Relaxed structures from a DFT study of a Ge dangling bond (backed by two Ge and one O) near the interface of Al2O3 on Ge(001)

They can include metastable forms and reference structures, such as a clean host or a free molecule. Learned potentials proposed many of the starting structures, and made any amorphous part.

A reaction's end (Al52Ge96H5O90, charge +1), relaxed in HSE06:
243
Lattice="11.3521 0 0 0 11.3521 0 0.9681 0.4424 29.8057" pbc="T T T"
O 8.541 8.749 0.083
Ge 5.016 10.569 0.421
Ge 2.068 1.964 0.515
Ge 4.397 4.239 0.472
Ge 7.475 1.431 0.663
Ge 10.607 4.887 0.722
Ge 1.084 6.556 0.798
Ge 7.477 7.456 0.812
Ge 9.888 9.716 0.855
Ge 3.359 0.325 1.885
Ge 5.981 2.945 1.904
Ge 0.318 3.051 1.914
Ge 3.088 5.754 1.943
Ge 5.848 8.807 1.969
Ge 8.859 5.865 2.087
Ge 0.252 8.487 2.061
Ge 8.788 0.082 2.166
Ge 1.767 10.135 3.202
Ge 4.481 7.267 3.316
Ge 10.298 1.569 3.367
Ge 7.35 4.419 3.35
Ge 4.645 1.608 3.486
Ge 1.774 4.326 3.453
Ge 7.35 10.021 3.521
Ge 10.197 7.245 3.605
Ge 3.096 8.699 4.744
Ge 0.376 0.148 4.758
Ge 8.818 2.991 4.762
Ge 5.947 5.868 4.762
Ge 5.996 0.147 4.895
Ge 3.177 2.963 4.894
Ge 0.327 5.762 4.855
Ge 8.784 8.667 4.958
Ge 7.437 1.58 6.25
Ge 4.579 4.444 6.239
Ge 10.231 4.375 6.237
Ge 1.715 7.259 6.214
Ge 4.533 10.064 6.222
Ge 10.268 10.124 6.233
Ge 1.746 1.535 6.264
Ge 7.356 7.214 6.282
Ge 6.001 3.009 7.649
Ge 3.146 5.854 7.647
Ge 0.293 8.662 7.648
Ge 3.155 0.119 7.675
Ge 8.853 0.17 7.675
Ge 0.3 2.968 7.657
Ge 8.82 5.799 7.658
Ge 5.944 8.664 7.665
Ge 4.587 1.56 9.063
Ge 10.253 1.579 9.1
Ge 1.729 4.413 9.06
Ge 7.426 4.392 9.08
Ge 10.228 7.236 9.08
Ge 4.548 7.253 9.084
Ge 1.724 10.06 9.057
Ge 7.397 10.08 9.063
Ge 6.008 0.163 10.514
Ge 3.142 2.967 10.481
Ge 8.824 2.98 10.521
Ge 6.005 5.835 10.456
Ge 11.668 5.829 10.509
Ge 3.105 8.651 10.496
Ge 8.797 8.659 10.508
Ge 0.34 11.504 10.475
Ge 4.59 4.412 11.825
Ge 1.749 1.522 11.936
Ge 10.276 4.364 11.916
Ge 7.372 7.22 11.936
Ge 4.525 10.081 11.86
Ge 10.269 10.105 11.85
Ge 7.436 1.571 11.969
Ge 1.712 7.266 11.957
Ge 5.96 3.035 13.318
Ge 3.167 5.768 13.27
Ge 8.892 5.828 13.321
Ge 5.891 8.672 13.303
Ge 11.651 2.917 13.395
Ge 11.602 8.733 13.357
Ge 3.161 11.461 13.388
Ge 8.929 11.5 13.365
Ge 7.398 10.068 14.603
Ge 4.649 1.514 14.745
Ge 7.524 4.329 14.724
Ge 1.738 4.407 14.694
Ge 4.483 7.212 14.722
Ge 10.3 7.226 14.764
Ge 1.671 10.119 14.847
Ge 10.268 1.565 14.953
Ge 6.418 0.422 15.979
Ge 6.301 6.063 16.004
Ge 8.626 8.554 16.019
Ge 3.084 2.851 16.078
Ge 11.61 5.696 16.178
Ge 2.768 8.319 16.21
Ge 7.782 2.465 16.445
Ge 0.648 0.455 16.605
O 7.439 7.295 16.643
O 1.584 7.056 16.84
O 1.774 1.915 17.078
O 6.342 3.129 17.374
O 3.616 9.163 17.439
O 9.099 9.506 17.372
H 5.927 11.495 17.389
O 3.574 3.56 17.636
H 9.057 5.231 17.702
O 5.809 5.845 17.718
O 8.672 2.266 18.035
H 8.454 4.892 17.98
O 11.73 11.001 18.082
O 6.476 9.17 18.223
Al 5.22 4.239 18.411
Al 1.839 3.17 18.588
Al 0.988 6.753 18.582
Al 6.6 7.371 18.565
Al 4.779 9.182 18.696
O 1.683 5.08 18.843
Al 7.033 2.379 19.018
O 11.409 3.048 18.98
Al 8.366 9.371 18.989
O 5.797 1.214 19.188
O 1.269 8.329 19.172
O 10.764 6.215 19.368
O 8.148 7.581 19.386
Al 11.706 9.773 19.398
Al 9.868 2.218 19.547
O 5.048 7.675 19.567
O 6.566 3.926 19.71
O 4.354 4.789 19.836
O 10.071 9.163 19.831
O 4.452 10.386 19.937
Al 11.211 4.58 20.035
O 7.728 10.651 20.055
O 2.496 3.007 20.231
Al 6.036 11.254 20.224
Al 9.797 7.439 20.342
O 8.114 1.894 20.357
Al 2.703 4.924 20.363
O 10.267 0.695 20.553
O 9.773 3.732 20.675
O 1.361 10.695 20.697
Al 5.622 4.425 21.142
O 2.953 6.575 21.098
Al 3.098 10.472 21.101
O 1.059 4.959 21.302
Al 4.525 7.494 21.268
Al 8.552 11.655 21.362
Al 8.43 3.114 21.628
Al 11.621 0.44 21.657
O 5.664 6.127 21.684
O 11.17 7.388 21.732
O 8.779 6.981 21.82
Al 2.726 2.382 21.879
Al 1.392 6.612 21.938
O 3.455 0.649 22.017
O 3.516 8.986 22.008
O 6.269 11.513 21.989
O 4.568 3.3 22.06
O 6.245 8.509 22.107
O 0.973 1.89 22.324
O 7.266 4.211 22.321
Al 7.077 6.979 22.282
O 8.831 1.661 22.578
O 8.503 10.331 22.681
Al 4.913 0.591 23.061
Al 10.039 7.102 23.062
Al 6.765 9.858 23.115
O 11.278 10.882 23.154
O 2.584 3.239 23.498
O 1.713 6.703 23.596
Al 4.304 3.449 23.81
Al 3.859 9.059 23.763
O 7.395 6.433 23.948
O 5.117 10.37 23.866
Al 0.903 2.689 24.049
Al 9.767 10.243 23.97
Al 7.114 4.58 24.088
O 10.384 5.783 24.233
O 10.003 8.452 24.182
O 4.837 1.82 24.309
Al 8.876 1.829 24.294
O 10.302 2.892 24.421
O 4.441 7.589 24.383
O 7.38 2.759 24.548
O 5.309 4.765 24.519
O 2.595 10.016 24.637
Al 1.052 10.906 24.559
Al 12.127 5.92 24.729
O 7.137 9.107 24.835
O 1.321 1.228 25.047
O 9.036 11.557 24.989
O 0.877 4.234 25.178
Al 9.938 4.393 25.386
Al 4.904 6.332 25.434
Al 7.643 7.457 25.37
O 11.222 10.06 25.58
O 8.159 4.703 25.659
Al 10.72 8.25 25.937
Al 5.181 1.46 26.052
O 12.022 6.979 26.143
O 6.585 11.723 26.171
Al 7.311 3.228 26.304
Al 6.421 9.968 26.265
O 9.046 7.628 26.406
Al 3.248 10.146 26.36
O 3.723 0.58 26.459
O 6.341 6.877 26.468
Al 2.121 1.438 26.745
O 2.761 3.094 26.668
O 3.771 5.873 26.716
Al 8.401 11.664 26.718
O 5.676 2.963 26.812
O 8.528 2.135 26.871
Al 0.911 3.834 26.953
O 10.453 4.05 27.042
O 2.765 8.508 26.962
O 4.881 9.605 26.957
O 1.694 10.97 27.218
Al 2.15 6.836 27.262
O 7.914 9.956 27.318
Al 11.264 10.569 27.425
O 11.936 2.162 27.478
Al 3.449 4.354 27.613
O 10.705 8.906 27.648
O 9.982 11.736 27.576
Al 10.141 2.269 27.747
O 1.771 5.089 27.864
Al 8.978 8.66 27.926
Al 6.394 6.828 28.274
Al 3.889 8.619 28.425
O 6.248 5.199 28.885
O 8.003 7.466 28.9
H 5.545 10.517 28.875
O 2.595 1.36 29.006
O 2.556 7.325 28.967
Al 2.138 11.038 28.98
O 5.251 7.793 29.067
H 10.983 5.042 29.161
O 11.777 10.783 29.292
O 9.59 2.6 29.405
O 3.959 3.774 29.37
O 3.3 9.923 29.45
O 7.304 0.752 29.688
